Relaxed crystal structures

HgHf4N3 (P63/mmc), relaxed in r2SCAN:
{"group": "P6_3/mmc", "cell": {"a": 3.231, "c": 24.826}, "sites": [["Hg", "2c", "1/3", "2/3", 0.25], ["Hf", "4e", 0, 0, 0.1538], ["Hf", "4f", "1/3", "2/3", 0.054], ["N", "2a", 0, 0, 0], ["N", "4f", "1/3", "2/3", 0.6042]]}

CdTi4N3 (P63/mmc), relaxed in r2SCAN:
{"group": "P6_3/mmc", "cell": {"a": 3.015, "c": 23.991}, "sites": [["Cd", "2c", "1/3", "2/3", 0.25], ["Ti", "4e", 0, 0, 0.1478], ["Ti", "4f", "1/3", "2/3", 0.0516], ["N", "2a", 0, 0, 0], ["N", "4f", "1/3", "2/3", 0.6024]]}

CdHf4N3 (P63/mmc), relaxed in r2SCAN:
{"group": "P6_3/mmc", "cell": {"a": 3.215, "c": 25.252}, "sites": [["Cd", "2c", "1/3", "2/3", 0.25], ["Hf", "4e", 0, 0, 0.1524], ["Hf", "4f", "1/3", "2/3", 0.0534], ["N", "2a", 0, 0, 0], ["N", "4f", "1/3", "2/3", 0.6026]]}
